Relaxed structures: amorphous Hf64La18Ba11Al7 oxide

A learned potential made each cell by melting and quenching, and DFT then relaxed it at 0 K.

A cell of the glass, with its volume free (Al3Ba4Hf23La7O65), relaxed in r2SCAN+rVV10:
102
Lattice="11.4024 0 0 0 11.4024 0 0 0 11.4024" pbc="T T T"
O 0.123 0.316 0.007
Hf 7.149 7.894 0.046
La 10.452 5.124 0.329
O 6.568 0.686 0.394
O 5.881 9.543 0.53
Hf 5.253 2.539 0.694
O 9.406 2.559 0.726
O 5.832 6.605 0.674
O 0.26 8.581 0.809
Hf 0.024 2.055 0.994
O 4.279 4.1 1.337
O 1.53 5.648 1.252
Hf 7.517 10.554 1.409
Al 3.06 0.845 1.505
O 6.875 3.274 1.628
Hf 0.346 10.461 1.577
O 1.911 2.117 1.685
O 2.326 10.72 1.862
O 7.888 8.213 1.951
O 9.503 10.211 2.111
O 10.524 6.583 2.249
Hf 1.218 7.286 2.247
O 3.105 7.837 2.251
O 4.578 1.237 2.378
O 10.723 3.783 2.42
O 11.055 0.738 2.582
O 7.929 0.92 2.57
Hf 8.663 2.948 2.632
La 5.902 5.361 2.601
Hf 9.6 8.249 2.945
La 2.355 4.039 2.972
O 6.38 10.279 3.117
O 8.335 4.826 3.36
O 0.229 9.206 3.384
La 4.025 9.516 3.474
Hf 6.066 0.939 3.785
Hf 9.435 0.016 3.868
O 1.107 6.219 3.942
O 4.041 4.983 4.032
Hf 10.747 5.205 4.015
O 9.451 2.014 4.289
O 9.517 6.904 4.498
O 6.409 2.747 4.573
O 9.071 9.39 4.629
O 0.675 3.761 4.754
O 3.476 2.487 4.939
O 7.656 0.112 4.999
O 5.395 8.421 4.992
Al 0.609 10.003 5.002
O 2.28 10.571 4.956
O 4.897 0.01 5.08
O 10.927 0.026 5.238
O 6.188 5.486 5.153
Hf 7.055 9.511 5.245
Hf 8.097 5.6 5.369
Hf 4.866 3.817 5.511
O 9.647 4.199 5.516
Hf 11.081 2.235 5.568
Hf 3.101 0.751 5.952
O 0.269 8.745 6.141
O 7.802 7.568 6.152
Ba 1.915 6.087 6.419
O 10.827 6.1 6.367
O 1.314 1.494 6.451
Hf 9.908 7.913 6.537
Ba 7.51 1.632 6.931
O 4.244 5.091 7.027
La 5.529 7.162 7.081
O 6.908 9.895 7.132
O 10.107 2.463 7.295
O 5.164 2.692 7.278
O 7.947 4.968 7.296
O 3.415 7.959 7.464
Hf 10.14 4.551 7.591
O 3.209 11.352 7.786
O 0.637 4.253 8.072
O 9.607 9.248 8.093
O 9.626 6.691 8.36
Hf 2.838 9.545 8.435
Ba 0.146 0.641 8.693
Hf 4.733 4.005 8.744
Hf 7.906 10.01 8.901
O 8.898 0.414 8.995
O 5.913 5.566 9.1
O 1.023 9.489 9.106
Hf 7.942 5.915 9.177
O 7.101 7.954 9.33
O 6.3 11.303 9.255
O 9.082 4.227 9.548
O 3.015 4.412 9.648
Al 1.257 4.453 9.685
La 10.808 8.17 9.947
O 0.56 6.059 10.127
O 3.898 9.41 10.061
O 5.805 2.957 10.204
La 8.056 2.022 10.319
Hf 5.086 10.917 10.679
O 0.463 3.306 10.821
O 8.678 6.574 11.02
O 8.329 9.706 10.99
Ba 3.502 6.673 11.126
O 3.863 1.004 11.33

A cell of the glass, with its volume free (Al2Ba4Hf24La6O64), relaxed in r2SCAN+rVV10:
100
Lattice="11.2193 0 0 0 11.2193 0 0 0 11.2193" pbc="T T T"
O 2.44 2.814 0.01
Hf 10.357 1.154 0.216
O 2.347 6.137 0.343
O 4.87 4.044 0.362
Hf 10.757 6.734 0.352
O 6.883 10.241 0.718
O 4.29 1.166 0.797
O 9.829 10.512 0.772
La 6.995 1.279 1.038
O 9.18 5.548 0.966
O 0.326 4.785 1.269
Hf 7.707 6.724 1.372
O 9.126 2.162 1.518
O 0.514 1.37 1.806
Hf 2.602 1.725 1.814
O 4.32 6.157 1.9
O 6.11 7.916 2.1
O 2.75 9.06 2.062
Hf 2.464 7.11 2.215
O 0.371 7.177 2.211
Hf 4.905 4.188 2.469
Hf 7.138 9.62 2.55
O 6.829 5.445 2.724
O 6.317 2.806 2.921
O 3.272 3.167 2.941
O 8.629 8.058 2.853
Ba 11.048 9.87 3.023
O 8.016 0.041 3.245
Hf 10.162 2.314 3.25
Hf 11.21 5.305 3.222
O 9.415 4.253 3.333
O 5.487 10.422 3.312
O 2.785 0.495 3.395
Al 5.519 6.889 3.469
O 0.559 3.43 3.755
O 1.954 5.827 3.757
Hf 3.568 9.857 3.916
O 3.927 7.698 4.02
Hf 7.583 4.073 4.196
O 4.849 5.282 4.22
O 10.892 1.025 4.658
O 8.609 2.307 4.719
O 1.78 9.395 4.681
O 10.521 6.381 4.794
Hf 8.845 7.438 4.821
O 6.643 7.494 4.795
La 6.426 0.797 4.893
La 1.892 2.18 5.137
Hf 3.248 6.078 5.301
O 9.886 9.124 5.308
O 8.061 5.509 5.478
O 6.292 3.288 5.628
O 4.426 10.519 5.722
Hf 9.68 1.498 6.321
O 2.623 4.359 6.255
Hf 6.686 6.535 6.744
O 8.07 11.203 6.678
O 11.094 2.784 6.837
O 4.685 6.068 6.789
O 2.346 7.195 6.822
La 1.269 9.524 6.778
O 2.378 0.656 6.863
O 8.372 7.729 6.883
Hf 9.244 9.559 7.181
O 10.647 0.01 7.287
O 5.78 1.218 7.259
Ba 11.182 5.49 7.256
Hf 6.33 3.23 7.565
Hf 4.222 11.159 7.653
O 8.213 2.357 7.766
Al 3.203 4.476 7.95
O 5.884 7.975 7.969
O 7.057 5.04 8.066
Hf 3.952 7.535 8.195
O 3.204 9.438 8.215
O 10.722 8.754 8.3
O 4.446 3.349 8.397
La 1.043 1.612 8.614
Hf 7.396 0.6 8.723
O 1.737 3.963 8.768
O 3.626 5.74 9.149
O 8.453 10.003 9.087
O 5.756 10.644 9.071
O 3.34 0.925 9.303
O 6.288 2.135 9.858
O 10.983 5.632 9.911
Ba 8.605 4.037 10.133
La 6.662 8.71 10.102
O 0.294 11.18 10.116
O 4.342 7.943 10.246
O 8.607 1.176 10.312
Hf 4.306 2.365 10.307
Hf 10.24 9.506 10.272
O 11.008 2.817 10.366
Hf 1.148 4.322 10.734
Ba 2.769 9.948 10.855
Hf 4.415 6.047 11.037
O 6.48 6.361 11.035
O 0.502 8.422 10.967
O 9.024 7.925 11.124

A cell of the glass, with its volume free (Al3Ba4Hf23La7O65), relaxed in r2SCAN+rVV10:
102
Lattice="11.2946 0 0 0 11.2946 0 0 0 11.2946" pbc="T T T"
O 6.027 1.936 0.146
O 3.395 9.312 0.149
O 8.775 5.719 0.342
Hf 9.673 10.075 0.348
Ba 0.837 1.285 0.506
O 10.742 8.186 0.684
O 6.085 7.576 0.751
O 7.482 10.945 0.796
La 4.632 0.227 0.923
La 1.821 5.065 1.064
Hf 4.094 7.749 1.234
O 3.505 3.268 1.296
Hf 5.488 3.541 1.273
O 9.928 0.512 1.375
Hf 7.087 5.937 1.39
O 2.045 7.352 1.487
Hf 8.377 1.77 1.728
Hf 7.264 9.057 1.726
O 7.509 3.771 1.929
O 5.197 9.613 2.088
O 1.188 9.719 2.073
O 5.313 5.329 2.446
O 9.214 9.467 2.381
O 2.863 0.642 2.503
O 1.199 2.876 2.604
O 7.785 7.21 2.746
O 5.193 2.244 2.894
La 0.006 7.903 2.968
O 7.309 0.865 3.159
O 9.659 2.314 3.223
Hf 3.155 2.567 3.179
O 4.145 7.631 3.226
O 0.48 5.587 3.338
Al 1.775 10.783 3.306
Al 0.035 2.133 3.699
O 0.342 0.408 3.829
O 6.996 9.438 3.83
Ba 9.233 4.685 4.019
O 3.241 4.411 4.087
Hf 4.913 9.351 4.139
La 9.188 10.922 4.248
Hf 4.639 6.021 4.36
O 2.901 10.084 4.539
Hf 6.067 1.495 4.637
O 9.678 7.151 4.634
O 6.785 5.777 4.697
Hf 7.678 7.769 4.812
O 3.858 1.978 5.083
O 0.245 3.148 5.129
Hf 1.418 5.076 5.051
O 2.704 6.612 5.155
O 5.225 11.089 5.192
O 5.493 7.904 5.375
O 7.763 0.888 5.644
O 8.84 9.204 5.915
O 6.179 3.033 6.057
Hf 3.331 0.2 6.153
O 1.471 0.707 6.286
O 4.793 5.281 6.342
O 0.364 8.815 6.4
O 0.266 6.018 6.508
O 2.099 3.755 6.63
Hf 10.142 7.596 6.632
Al 0.69 2.232 6.68
Hf 4.111 3.401 6.688
O 8.542 4.139 6.678
Hf 6.866 5.255 6.67
O 8.001 6.924 6.728
Hf 8.367 2.196 6.947
O 10.249 1.687 7
La 2.46 7.916 7.034
O 3.65 10.015 7.445
O 3.835 1.56 7.638
Ba 11.157 10.674 8.217
O 1.108 2.234 8.467
O 2.8 6.131 8.462
O 7.427 1.975 8.644
O 6.433 5.642 8.605
La 0.825 4.894 8.71
O 9.897 7.955 8.674
Ba 7.264 8.645 8.68
O 4.176 3.833 8.756
O 4.723 7.969 9.162
Hf 2.9 2.297 9.33
O 9.906 5.227 9.334
O 1.967 8.985 9.29
Hf 4.523 5.895 9.444
Hf 3.883 9.789 9.436
O 8.88 10.784 9.766
La 7.997 4.101 9.931
O 5.7 10.717 9.887
Hf 7.349 0.669 10.2
O 3.128 0.566 10.314
O 1.831 3.622 10.521
O 0.663 6.607 10.528
Hf 9.921 6.959 10.469
O 0.202 10.308 10.789
O 8.613 2.143 11.033
O 6.063 4.874 11.124
O 8.379 8.462 11.199
Hf 1.339 8.631 11.218
O 3.747 6.158 11.278

A cell of the glass, with its volume free (Al2Ba4Hf23La6O62), relaxed in r2SCAN+rVV10:
97
Lattice="11.2137 0 0 0 11.2137 0 0 0 11.2137" pbc="T T T"
O 2.798 1.067 0.099
Hf 7.909 4.729 0.44
Hf 1.031 0.262 0.499
O 4.218 8.463 0.472
O 8.356 0.423 0.632
O 9.03 3.046 0.728
Ba 0.464 3.821 0.718
O 5.525 1.452 0.795
O 3.454 3.897 0.905
O 7.366 6.761 0.884
O 1.675 7.49 0.957
O 6.001 4.358 1.16
O 9.635 5.441 1.343
Hf 5.915 8.074 1.588
La 9.1 9.685 1.684
O 6.438 10.182 1.844
O 11.022 10.678 1.906
O 4.39 6.579 1.994
O 1.027 1.714 2.15
O 2.416 10.285 2.246
Hf 2.947 8.341 2.273
Hf 4.36 4.636 2.615
Hf 8.851 6.585 2.72
La 4.204 0.79 2.765
O 10.338 8 2.829
O 7.453 8.088 3.035
Ba 8.13 1.99 3.161
O 4.782 8.898 3.222
Hf 0.988 0.038 3.476
O 5.082 2.93 3.487
O 2.407 4.682 3.518
O 7.699 5.053 3.467
O 1.992 7.517 3.857
O 8.54 10.465 3.947
Hf 6.575 9.793 4.021
O 5.863 0.387 4.33
O 2.434 1.108 4.35
O 10.685 0.981 4.438
La 1.061 2.994 4.614
O 4.665 5.275 4.556
O 9.799 6.318 4.582
Hf 11.211 7.837 4.649
O 9.705 3.498 4.828
O 0.563 9.806 4.838
Hf 2.771 6.027 5.164
Hf 8.418 5.14 5.337
Hf 5.305 3.555 5.442
Hf 9.831 10.743 5.52
O 6.596 9.15 5.862
O 7.22 3.368 6.068
O 0.992 6.747 6.078
O 3.897 7.365 6.122
O 9.899 8.708 6.064
O 8.512 0.843 6.271
O 7.089 6.266 6.371
O 4.203 2.288 6.483
O 2.223 4.473 6.465
Hf 9.355 2.615 6.626
O 0.134 2.289 6.709
Hf 5.697 7.704 6.819
O 4.878 4.679 7.097
Ba 6.053 0.332 7.228
O 9.286 4.661 7.214
Ba 2.168 9.241 7.224
O 10.707 10.739 7.582
Al 10.064 9.042 7.815
O 4.787 9.321 7.775
La 0.304 5.386 7.914
Hf 3.465 3.469 7.971
La 6.864 4.803 8.308
Hf 0.456 1.424 8.507
O 0.026 7.938 8.528
O 8.513 8.761 8.528
O 2.196 0.406 8.555
O 9.638 2.347 8.641
O 1.56 3.17 8.836
O 6.059 7.207 8.906
O 4.402 2.061 9.239
O 2.986 7.847 9.368
O 7.305 0.668 9.538
O 4.405 4.554 9.584
Hf 4.743 8.708 9.664
Al 3.444 0.68 9.757
O 8.361 5.695 9.899
O 4.716 10.708 10.037
O 0.933 5.893 10.108
Hf 8.023 7.676 10.052
O 7.081 3.312 10.229
Hf 8.757 1.801 10.379
O 10.972 1.301 10.505
Hf 0.462 7.937 10.548
O 1.009 9.828 10.606
La 3.174 6.093 10.898
O 6.651 8.975 10.867
Hf 5.026 3.148 10.988
O 9.73 8.157 11.052
Hf 6.449 11.101 11.179

A cell of the glass, with its volume free (Al3Ba4Hf23La7O65), relaxed in r2SCAN+rVV10:
102
Lattice="11.2829 0 0 0 11.2829 0 0 0 11.2829" pbc="T T T"
O 0.877 3.506 0.132
La 8.72 6.438 0.132
Ba 1.354 6.141 0.316
Hf 10.259 3.152 0.524
Ba 0.078 10.423 0.501
Hf 4.324 10.715 0.452
O 6.174 0.097 1.031
Hf 7.021 1.982 1.075
O 3.601 3.275 1.126
Hf 1.98 2.221 1.201
Ba 5.175 7.086 1.297
O 8.524 3.231 1.549
O 10.399 5.03 1.484
O 7.75 8.219 1.476
O 3.246 0.556 1.845
O 11.034 1.679 1.893
Hf 7.804 10.229 1.892
O 4.248 9.444 1.981
O 6.14 3.177 2.288
O 7.388 5.83 2.322
O 2.885 6.827 2.312
O 8.119 0.887 2.496
O 9.744 10.294 2.501
O 10.317 7.464 2.617
O 1.225 9.952 2.798
Al 10.556 5.76 3.044
O 1.939 2.709 3.164
Hf 7.723 4.085 3.322
Hf 9.951 1.07 3.438
Hf 3.116 10.337 3.371
La 4.266 2.696 3.47
Hf 7.942 7.458 3.491
O 7.128 9.387 3.623
Hf 10.935 9.051 3.72
O 0.742 5.3 3.898
O 9.15 5.508 4.111
Hf 2.392 6.538 4.122
O 8.924 2.623 4.247
O 4.401 0.334 4.452
O 3.322 4.775 4.547
O 1.05 8.008 4.732
O 3.666 8.874 4.747
O 6.515 7.019 4.803
Hf 1.48 3.521 4.918
O 6.47 3.764 4.894
O 9.388 8.261 4.928
O 10.354 10.835 4.863
O 0.145 1.934 5.02
O 2.056 10.837 5.331
La 5.94 9.281 5.634
O 3.08 2.505 5.675
O 7.788 10.931 6.029
O 2.879 6.908 6.149
La 7.738 2.06 6.222
Hf 0.382 0.388 6.299
Hf 3.586 0.702 6.27
La 5.123 5.255 6.347
Hf 2.193 8.861 6.299
La 9.306 5.981 6.435
Hf 9.214 9.681 6.45
O 0.74 4.436 6.617
O 0.229 9.583 6.761
O 7.844 8.257 6.945
O 5.418 0.88 7.017
O 9.113 3.872 7.442
O 10.109 0.769 7.501
O 1.819 1.166 7.602
O 11.014 6.922 7.569
O 3.364 10.16 7.582
Hf 1.751 5.865 7.671
O 3.512 4.971 7.846
O 7.285 5.734 7.789
O 5.312 7.844 7.904
O 5.999 3.289 8.036
Al 6.994 7.41 8.234
O 2.028 7.965 8.358
O 9.482 9.625 8.489
O 8.007 1.823 8.618
La 11.123 3.224 8.61
Hf 11.206 8.538 8.8
Hf 5.973 1.285 8.907
Hf 7.647 4.032 9.068
O 7.044 10.843 9.079
Hf 2.341 0.037 9.268
Hf 9.088 0.252 9.26
O 1.132 4.981 9.285
Hf 3.928 8.351 9.33
O 0.608 10.386 9.294
O 7.646 7.906 9.76
O 4.32 0.718 9.912
Ba 4.3 4.22 10.138
O 9.478 4.17 10.17
Al 7.163 9.505 10.231
O 3.752 6.798 10.418
O 10.046 1.5 10.493
O 6.54 2.531 10.522
O 6.927 5.267 10.455
O 2.938 9.743 10.514
O 10.835 7.815 10.576
O 5.446 9.225 10.645
O 1.771 1.037 10.829
O 8.464 10.387 11.132

A cell of the glass, with its volume free (Al2Ba4Hf23La6O62), relaxed in r2SCAN+rVV10:
97
Lattice="11.1338 0 0 0 11.1338 0 0 0 11.1338" pbc="T T T"
O 10.614 7.426 0.177
Hf 9.683 3.121 0.74
O 7.482 8.653 0.718
Al 0.284 8.982 0.668
O 6.806 0.008 0.77
O 1.385 1.124 0.915
O 9.386 1.136 0.873
O 10.889 4.809 0.864
Hf 2.978 10.953 0.899
Ba 2.355 3.572 1.047
Hf 8.788 10.407 1.036
Ba 7.227 5.93 1.072
O 4.703 6.274 1.063
O 4.382 9.393 1.37
O 4.091 1.429 1.607
Hf 10.997 6.47 2.033
O 1.26 7.869 1.972
O 10.694 10.028 2.017
Hf 6.202 9.603 2.17
O 8.568 3.932 2.3
O 10.786 2.675 2.566
Hf 0.549 0.88 2.697
La 3.477 7.28 2.678
O 9.521 7.518 2.779
Ba 7.132 1.747 2.937
O 8.128 10.231 2.976
O 2.321 10.884 2.99
O 3.05 4.727 3.273
O 6.185 5.513 3.413
O 5.34 10.865 3.528
O 0.223 5.229 3.627
O 5.885 8.234 3.631
Hf 3.735 1.189 3.701
O 1.928 2.186 3.894
Hf 9.785 9.214 3.889
O 5.051 2.65 4.035
Hf 9.69 3.858 4.014
O 10.661 0.053 4.36
Hf 4.79 4.581 4.524
O 8.908 2.17 4.771
Hf 1.713 4.252 4.756
O 8.728 5.457 4.831
Hf 7.055 6.629 4.833
O 3.94 6.445 4.871
O 8.394 8.283 5.106
O 0.057 8.597 5.118
Hf 4.987 9.528 5.092
O 3.142 8.791 5.165
O 3.824 0.227 5.552
O 11.124 3.577 5.62
Al 9.707 0.875 5.661
La 1.464 10.403 5.916
O 3.345 3.901 5.973
O 6.058 5.266 5.982
O 1.501 5.928 6.069
O 5.891 7.96 6.234
La 10.3 6.699 6.295
O 6.181 10.564 6.339
O 8.905 10.629 6.403
Hf 2.974 7.156 6.467
Hf 7.611 9.172 6.811
O 10.989 1.119 6.892
O 7.958 7.01 7.302
Hf 4.61 0.306 7.546
Hf 10.914 3.037 7.578
O 1.847 8.479 7.572
O 8.909 2.608 7.754
O 10.085 4.896 7.841
Hf 6.192 6.234 7.83
O 2.514 0.059 7.874
O 3.976 6.016 7.946
O 4.445 9.489 8.043
Hf 3.474 3.912 8.053
O 4.412 2.216 8.158
O 1.562 3.72 8.387
O 6.584 4.432 8.502
O 10.492 7.617 8.516
O 7.864 9.218 8.814
O 6.218 0.444 8.928
Ba 9.063 0.472 8.998
Hf 8.461 4.113 9.028
Hf 2.595 9.571 9.089
O 5.991 6.953 9.696
La 0.283 5.614 9.77
Hf 9.121 7.897 9.802
O 10.356 3.213 9.89
O 4.127 4.124 10.019
O 8.802 5.902 10.043
O 3.611 8.155 10.08
La 5.731 9.388 10.094
O 3.874 11.1 10.245
La 5.546 2.042 10.333
Hf 4.044 6.245 10.361
O 9.917 9.665 10.672
O 7.816 3.206 10.794
O 2.184 5.867 10.942
O 1.588 9.751 10.921
